Relaxed structures from a DFT study of an ordered monolayer of the phosphonic acid C4H11O3P (R-PO(OH)2 → RPO3H* + H*, R = butyl, H* on a surface anion) on bare monoclinic ZrO2(-111)

They can include metastable forms, forms that only their symmetry keeps from distorting, and reference structures, such as a clean host or a free molecule. Many lattices were held, and may come from another functional. Learned potentials proposed many of the starting structures, and made any amorphous part.

A slab (8 C, 22 H, 30 O, 2 P and 12 Zr atoms), relaxed in rev-vdW-DF2 with the first 12 atoms held:
74
Lattice="6.3199 3.705 0 -5.6504 3.705 0 0 0 36" pbc="T T F"
O -3.968 3.232 1
O 5.032 4.147 1.446
O -1.214 4.237 1.537
Zr -2.443 2.347 1.899
O 2.582 4.364 1.926
O 1.8 2.027 2.142
Zr 3.832 2.599 2.155
Zr 0.589 0.353 2.428
Zr 0.657 3.833 2.431
O 0.226 5.848 2.948
O -0.562 2.257 3.149
O -3.377 3.098 3.498
O 3.765 2.954 4.145
O 1.043 3.914 4.527
O 0.244 0.297 4.752
Zr -0.114 5.779 5.091
Zr -0.274 2.303 5.3
O -1.4 4.164 5.254
Zr -3.359 3.55 5.512
O -2.231 1.721 5.567
Zr 2.818 3.845 5.789
O 1.793 1.871 6.054
O 1.664 5.678 6.333
O 4.535 2.953 6.675
O -0.281 2.664 7.369
O -3.032 3.668 7.73
O 2.44 3.699 7.926
Zr 1.431 1.751 8.172
O 0.202 0.138 8.521
Zr 1.985 5.714 8.538
Zr 4.531 3.336 8.746
O -0.014 5.109 8.674
Zr -1.254 3.51 9.031
O -2.306 1.612 9.162
O -2.491 5.42 9.521
O 0.49 2.597 9.86
H -2.503 5.423 10.503
H 0.509 1.942 10.621
O 1.786 5.937 10.689
O 5.034 3.122 10.839
O -1.66 3.698 11.199
P 0.754 6.781 11.528
H 3.027 5.443 11.646
O 0.685 0.778 11.76
O 3.717 5.359 12.39
P -1.75 2.974 12.537
H 0.095 1.762 12.6
H 0.16 4.984 12.977
O -0.375 2.552 13.139
C 0.617 5.972 13.138
H -3.505 4.265 13.414
H 1.648 5.768 13.473
C -2.499 4.017 13.788
H -1.939 4.965 13.815
H 4.48 3.26 13.9
C -0.121 6.795 14.202
H -0.344 0.391 14.266
H -3.05 2.381 15.111
C -2.551 3.365 15.176
H -1.524 3.159 15.528
H -0.541 5.165 15.578
C -0.063 6.159 15.593
H -4.32 4.407 15.851
H 0.992 5.972 15.862
C -3.282 4.247 16.191
H -2.815 5.246 16.205
H 3.884 3.558 16.399
H -0.864 0.601 16.739
C 4.934 3.338 16.656
H -3.74 2.657 17.617
C -3.271 3.655 17.598
H -0.704 6.567 17.649
H -2.239 3.54 17.969
H -3.815 4.294 18.311

A slab (8 C, 22 H, 30 O, 2 P and 12 Zr atoms), relaxed in rev-vdW-DF2 with the first 12 atoms held:
74
Lattice="6.3199 3.705 0 -5.6504 3.705 0 0 0 36" pbc="T T F"
O -3.968 3.232 1
O 5.032 4.147 1.446
O -1.214 4.237 1.537
Zr -2.443 2.347 1.899
O 2.582 4.364 1.926
O 1.8 2.027 2.142
Zr 3.832 2.599 2.155
Zr 0.589 0.353 2.428
Zr 0.657 3.833 2.431
O 0.226 5.848 2.948
O -0.562 2.257 3.149
O -3.377 3.098 3.498
O 3.757 2.935 4.142
O 1.04 3.892 4.529
O 0.257 0.317 4.748
Zr -0.111 5.777 5.071
Zr -0.268 2.299 5.344
O -1.39 4.17 5.29
Zr -3.359 3.563 5.512
O -2.234 1.727 5.554
Zr 2.819 3.849 5.769
O 1.805 1.865 6.134
O 1.653 5.684 6.282
O 4.567 2.999 6.646
O -0.299 2.648 7.415
O -3.032 3.543 7.739
O 2.507 3.781 7.893
Zr 1.454 1.748 8.278
O -0.004 5.158 8.548
Zr 1.971 5.72 8.471
O 0.224 0.137 8.56
Zr 4.53 3.233 8.701
Zr -1.257 3.643 9.017
O -2.394 5.454 9.319
O -2.288 1.59 9.389
O 0.499 2.749 9.857
H 3.843 5.288 10.357
O 1.741 5.576 10.571
H 0.642 2.7 10.847
O 5.264 3.273 10.989
O -1.82 3.651 11.129
H -3.412 4.066 11.34
O -4.408 4.214 11.458
P 1.028 6.6 11.472
H 4.687 4.483 12.012
P -1.314 2.966 12.45
O -2.065 1.545 12.508
O 0.176 2.882 12.551
H 0.538 4.957 13.092
C 1.027 5.945 13.14
H 2.089 5.717 13.344
H -3.151 3.991 13.619
H -1.653 4.903 13.742
C -2.071 3.882 13.807
H 5.005 3.281 14.067
H 0.213 0.447 14.178
C 0.438 6.845 14.231
H -2.258 2.261 15.231
C -1.815 3.273 15.188
H -0.728 3.136 15.342
C 0.664 6.253 15.625
H 0.216 5.245 15.67
H 1.746 6.103 15.786
H -3.469 4.308 16.116
C -2.395 4.138 16.309
H -1.926 5.137 16.278
H 4.657 3.58 16.602
H -0.109 0.72 16.735
C 5.741 3.427 16.736
C -2.206 3.518 17.692
H 0.248 6.687 17.731
H -2.7 2.534 17.756
H -1.137 3.366 17.914
H -2.626 4.157 18.483

A slab (4 C, 11 H, 27 O, 1 P and 12 Zr atoms), relaxed in rev-vdW-DF2 with the first 12 atoms held:
55
Lattice="6.3199 3.705 0 -5.6504 3.705 0 0 0 36" pbc="T T F"
O -3.968 3.232 1
O 5.032 4.147 1.446
O -1.214 4.237 1.537
Zr -2.443 2.347 1.899
O 2.582 4.364 1.926
O 1.8 2.027 2.142
Zr 3.832 2.599 2.155
Zr 0.589 0.353 2.428
Zr 0.657 3.833 2.431
O 0.226 5.848 2.948
O -0.562 2.257 3.149
O -3.377 3.098 3.498
O 3.753 2.943 4.139
O 1.04 3.891 4.527
O 0.258 0.316 4.751
Zr -0.112 5.779 5.077
Zr -0.266 2.302 5.333
O -1.389 4.165 5.293
O -2.228 1.724 5.537
Zr -3.357 3.542 5.51
Zr 2.817 3.861 5.774
O 1.82 1.861 6.12
O 1.655 5.678 6.292
O 4.547 3.005 6.629
O -0.292 2.642 7.42
O -3.019 3.499 7.747
O 2.513 3.805 7.935
Zr 1.484 1.696 8.222
O 0.206 0.132 8.53
O -0.021 5.157 8.467
Zr 1.948 5.743 8.551
Zr 4.49 3.254 8.696
Zr -1.2 3.643 9.025
O -2.411 5.401 9.295
O -2.324 1.688 9.538
O 0.486 2.544 9.855
H 3.995 5.172 10.495
O 1.528 5.521 10.622
H 0.793 2.89 10.713
O 5.024 3.179 10.788
O -0.702 4.351 11.139
P 0.126 5.641 11.328
H -4.413 4.165 11.543
H 2.645 2.295 12.394
C -4.206 4.194 12.625
H -3.344 3.521 12.792
H 0.954 2.596 12.902
C 1.819 1.918 13.019
C 0.476 5.932 13.078
H -0.638 0.637 13.168
C -5.432 3.679 13.387
H 1.27 5.222 13.369
H -0.431 5.659 13.643
H 2.135 1.98 14.074
H -5.246 3.757 14.474

A slab (4 C, 11 H, 27 O, 1 P and 12 Zr atoms), relaxed in rev-vdW-DF2 with the first 12 atoms held:
55
Lattice="6.3199 3.705 0 -5.6504 3.705 0 0 0 36" pbc="T T F"
O -3.968 3.232 1
O 5.032 4.147 1.446
O -1.214 4.237 1.537
Zr -2.443 2.347 1.899
O 2.582 4.364 1.926
O 1.8 2.027 2.142
Zr 3.832 2.599 2.155
Zr 0.589 0.353 2.428
Zr 0.657 3.833 2.431
O 0.226 5.848 2.948
O -0.562 2.257 3.149
O -3.377 3.098 3.498
O 3.754 2.943 4.139
O 1.04 3.891 4.527
O 0.258 0.316 4.752
Zr -0.114 5.778 5.078
Zr -0.266 2.302 5.33
O -1.39 4.164 5.293
O -2.228 1.723 5.535
Zr -3.359 3.54 5.51
Zr 2.817 3.861 5.775
O 1.822 1.861 6.121
O 1.654 5.678 6.294
O 4.547 3.004 6.63
O -0.292 2.641 7.417
O -3.021 3.493 7.747
O 2.514 3.81 7.938
Zr 1.484 1.694 8.219
O 0.205 0.134 8.535
O -0.018 5.158 8.471
Zr 1.947 5.744 8.561
Zr 4.489 3.255 8.698
Zr -1.201 3.642 9.019
O -2.412 5.399 9.287
O -2.323 1.69 9.545
O 0.492 2.553 9.847
H 4.006 5.169 10.502
O 1.523 5.535 10.642
H 0.79 2.9 10.707
O 5.01 3.169 10.786
O -0.71 4.344 11.129
P 0.113 5.636 11.334
H 0.526 0.825 11.774
H -2.802 5.043 12.577
H 1.811 2.771 12.736
C 0.741 0.86 12.855
H -3.794 2.717 12.941
C 1.967 1.741 13.1
C 0.435 5.889 13.095
H -0.155 1.307 13.327
C -4.715 3.141 13.381
H 0.63 4.896 13.533
H -0.506 6.259 13.539
H 2.206 1.808 14.176
H -4.552 3.173 14.473

A slab (4 C, 11 H, 27 O, 1 P and 12 Zr atoms), relaxed in rev-vdW-DF2 with the first 12 atoms held:
55
Lattice="6.3199 3.705 0 -5.6504 3.705 0 0 0 36" pbc="T T F"
O -3.968 3.232 1
O 5.032 4.147 1.446
O -1.214 4.237 1.537
Zr -2.443 2.347 1.899
O 2.582 4.364 1.926
O 1.8 2.027 2.142
Zr 3.832 2.599 2.155
Zr 0.589 0.353 2.428
Zr 0.657 3.833 2.431
O 0.226 5.848 2.948
O -0.562 2.257 3.149
O -3.377 3.098 3.498
O 3.754 2.945 4.138
O 1.041 3.891 4.526
O 0.258 0.316 4.752
Zr -0.113 5.779 5.077
Zr -0.265 2.302 5.329
O -1.39 4.164 5.291
O -2.226 1.723 5.538
Zr -3.359 3.54 5.511
Zr 2.815 3.864 5.775
O 1.824 1.861 6.12
O 1.655 5.679 6.294
O 4.544 3 6.628
O -0.285 2.647 7.415
O -3.019 3.493 7.749
O 2.514 3.817 7.939
Zr 1.486 1.696 8.22
O 0.206 0.134 8.517
O -0.009 5.161 8.478
Zr 1.947 5.748 8.574
Zr 4.491 3.262 8.69
Zr -1.199 3.641 9.013
O -2.407 5.406 9.278
O -2.326 1.694 9.546
O 0.486 2.532 9.855
H 4.021 5.169 10.501
H 0.772 2.882 10.717
O 1.524 5.558 10.681
O 5.015 3.184 10.772
O -0.716 4.345 11.091
P 0.095 5.641 11.328
H 3.175 2.393 12.393
C 0.264 5.86 13.115
H 0.563 6.91 13.277
C 3.381 2.591 13.458
H 3.579 3.676 13.535
H 1.101 5.226 13.453
H -1.223 4.435 13.771
H 1.253 2.749 13.944
C -1.022 5.515 13.887
H -3.701 4.842 14.219
C 2.155 2.218 14.29
H -0.836 5.687 14.963
H 2.298 2.459 15.356
